Relaxed point defects in Li4Ta3NbO12 (R3)

Each is one defect in a periodic cell, named by the atoms that it adds and removes. Nearby atoms may have rearranged, and its site needn't be the most stable one. Unless it was free, the lattice is the bulk crystal's, which may come from another functional.

Ru in place of one Nb atom (Li44Nb10O132RuTa33, charge +1, atomic moments summing to 1.9 μB), relaxed in r2SCAN:
220
Lattice="10.2727 -8.8964 0 -10.2727 -2.9655 9.2128 -2.5682 -10.3792 -9.2128" pbc="T T T"
O 3.238 -14.792 -8.608
O 0.993 -13.202 -8.6
Ta 2.569 -16.296 -7.656
Ta -0.004 -11.861 -7.663
Li 5.135 -17.8 -6.979
Li 2.569 -13.342 -7
O 4.222 -19.475 -6.313
O 1.937 -17.756 -6.329
O 4.139 -16.165 -6.315
O 1.657 -15.039 -6.317
O 6.769 -15.042 -6.327
O -0.646 -13.298 -6.308
O 4.482 -13.296 -6.304
O -3.573 -11.691 -6.327
O 1.568 -11.708 -6.307
O -0.915 -10.583 -6.308
O -3.229 -8.85 -6.317
Ta 2.566 -19.282 -5.366
Ta -0.004 -14.829 -5.367
Ta 5.129 -14.824 -5.365
Ta -2.568 -10.377 -5.367
Ta 2.562 -10.385 -5.369
Li 2.569 -16.317 -4.685
Li -5.134 -11.861 -4.687
Li -0.002 -11.863 -4.688
Li 5.138 -11.857 -4.676
Li -2.576 -7.416 -4.687
O 1.003 -19.117 -4.012
O 3.483 -18.002 -4.011
O 0.651 -16.261 -4.013
O 5.781 -16.261 -4.013
O -1.562 -14.673 -4.013
O 3.567 -14.673 -4.013
O -4.222 -13.554 -4.013
O 6.055 -13.553 -4.012
O 0.918 -13.55 -4.013
O -7.054 -11.818 -4.015
O -1.927 -11.816 -4.018
O 3.219 -11.804 -4
O -4.133 -10.224 -4.013
O 1.007 -10.223 -4.008
O -1.653 -9.1 -4.014
O 3.492 -9.087 -4.004
O 0.642 -7.367 -4.014
O -1.57 -5.78 -4.012
Ta -0.001 -17.789 -3.07
Ta -7.702 -13.346 -3.072
Ta -2.57 -13.345 -3.071
Ta 2.564 -13.342 -3.071
Ta 7.705 -13.347 -3.07
Ta -5.139 -8.897 -3.072
Ta -0.003 -8.898 -3.071
Ta 5.117 -8.886 -3.063
Li -5.146 -14.835 -2.381
Li 0 -14.827 -2.388
Li 5.137 -14.831 -2.39
Li -7.704 -10.379 -2.39
Li -2.571 -10.381 -2.389
Li 2.579 -10.385 -2.379
Li 7.722 -10.383 -2.37
Li 0 -5.937 -2.39
O -0.662 -19.213 -1.71
O -3.586 -17.657 -1.692
O 1.561 -17.651 -1.71
O -6.042 -16.549 -1.699
O -0.909 -16.509 -1.712
O 4.23 -16.511 -1.713
O -8.361 -14.775 -1.715
O -3.234 -14.774 -1.718
O 1.911 -14.768 -1.713
O -6.146 -13.203 -1.711
O -1.008 -13.202 -1.715
O 4.135 -13.198 -1.717
O -8.615 -12.064 -1.718
O -3.474 -12.064 -1.715
O 1.663 -12.064 -1.71
O 6.805 -12.064 -1.707
O -5.796 -10.324 -1.714
O -0.661 -10.324 -1.716
O 4.513 -10.302 -1.697
O -3.573 -8.755 -1.714
O 1.569 -8.758 -1.716
O 6.775 -8.678 -1.69
O -0.901 -7.617 -1.71
O 4.247 -7.62 -1.688
O -3.226 -5.875 -1.711
O 1.91 -5.877 -1.709
O -1.002 -4.307 -1.713
Nb -7.718 -16.311 -0.765
Nb -2.569 -16.3 -0.764
Nb 2.566 -16.31 -0.769
Nb -5.137 -11.861 -0.768
Nb -0.003 -11.862 -0.768
Nb 5.142 -11.873 -0.765
Nb -10.267 -11.849 -0.765
Nb -2.568 -7.418 -0.77
Nb 2.56 -7.42 -0.764
Nb 0.003 -2.974 -0.765
Li -5.127 -17.79 -0.03
Li -0.003 -17.791 -0.044
Li -7.704 -13.347 -0.045
Li -2.571 -13.342 -0.043
Li 2.564 -13.347 -0.044
Li -5.138 -8.901 -0.046
Li -0.005 -8.901 -0.043
Li 5.129 -8.889 -0.028
Li -2.566 -4.453 -0.047
Li 2.567 -4.457 -0.045
O -1.592 -20.615 0.603
O -4.227 -19.51 0.557
O -1.922 -17.76 0.606
O -4.144 -16.159 0.62
O 0.989 -16.157 0.613
O -6.788 -15.023 0.611
O -1.656 -15.021 0.614
O 3.488 -15.019 0.614
O -9.617 -13.305 0.605
O -4.48 -13.303 0.611
O 0.654 -13.304 0.612
O -6.716 -11.712 0.611
O -1.578 -11.712 0.615
O 3.56 -11.713 0.611
O -9.361 -10.573 0.617
O -4.22 -10.574 0.616
O 0.915 -10.573 0.613
O 6.052 -10.559 0.607
O -7.047 -8.854 0.613
O -1.912 -8.856 0.615
O 3.224 -8.856 0.618
O 8.33 -8.834 0.559
O -4.146 -7.266 0.612
O 0.994 -7.267 0.613
O 6.172 -7.245 0.558
O -1.651 -6.126 0.614
O 3.499 -6.131 0.609
O -4.474 -4.404 0.614
O 0.655 -4.408 0.612
O -1.58 -2.806 0.608
O 0.914 -1.677 0.615
Ta -2.577 -1.481 1.549
Ta -2.562 -19.282 1.555
Ta -5.141 -14.823 1.555
Ta 0 -14.826 1.556
Ta -7.701 -10.378 1.555
Ta -2.569 -10.38 1.559
Ta 2.565 -10.384 1.555
Ta -5.134 -5.936 1.551
Ta -0.004 -5.935 1.556
Li -2.576 -16.309 2.217
Li -10.267 -11.866 2.215
Li -5.135 -11.861 2.216
Li -0.003 -11.864 2.216
Li 5.132 -11.864 2.21
Li -7.704 -7.415 2.217
Li -2.566 -7.418 2.215
Li 2.57 -7.423 2.217
Li 0 -2.965 2.213
O -0.655 -16.264 2.908
O -3.578 -14.666 2.923
O 1.563 -14.671 2.913
O -6.052 -13.546 2.915
O -0.922 -13.547 2.92
O -8.352 -11.814 2.911
O -3.219 -11.811 2.92
O 1.916 -11.816 2.915
O -11.286 -10.226 2.894
O -6.137 -10.221 2.915
O -1.004 -10.227 2.919
O 4.135 -10.23 2.909
O -8.625 -9.101 2.909
O -3.483 -9.099 2.919
O 1.65 -9.11 2.923
O -5.78 -7.361 2.919
O -0.647 -7.369 2.916
O -3.569 -5.777 2.911
O 1.57 -5.779 2.906
O -0.917 -4.653 2.909
O -6.052 -4.649 2.909
O -3.216 -2.914 2.893
Ta 2.579 -13.347 3.844
Ta -10.276 -8.896 3.846
Ta -2.57 -4.444 3.842
Ta -2.572 -13.343 3.859
Ta -5.133 -8.894 3.856
Ta -0.001 -8.902 3.858
Li -0.006 -14.836 4.523
Li -7.711 -10.376 4.522
Li -2.57 -10.38 4.544
Li 2.561 -10.383 4.537
Li -5.135 -5.939 4.536
Li 0.005 -5.935 4.524
O -1.917 -14.777 5.213
O -4.123 -13.179 5.241
O 0.985 -13.19 5.208
O -1.667 -12.059 5.238
O -4.48 -10.323 5.225
O 0.634 -10.328 5.237
O -1.564 -8.755 5.229
O -6.703 -8.745 5.212
O -9.36 -7.625 5.205
O -4.219 -7.632 5.235
O 0.912 -7.617 5.214
O -7.064 -5.882 5.206
O -1.918 -5.896 5.202
O -4.129 -4.298 5.206
O -6.796 -3.176 5.214
Ta -7.707 -7.417 6.145
Ta 0.003 -11.884 6.151
Ta -2.555 -7.407 6.151
Li -5.146 -8.913 6.838
Li -0.007 -8.874 6.839
Li -7.708 -4.44 6.832
O -0.661 -13.274 7.522
O -1.009 -10.542 7.526
O -3.205 -8.939 7.51
O -6.146 -7.278 7.505
O -8.609 -6.127 7.502
O -8.745 -2.803 7.515
Ru -2.57 -10.376 8.511
Li -0.009 -11.874 9.18
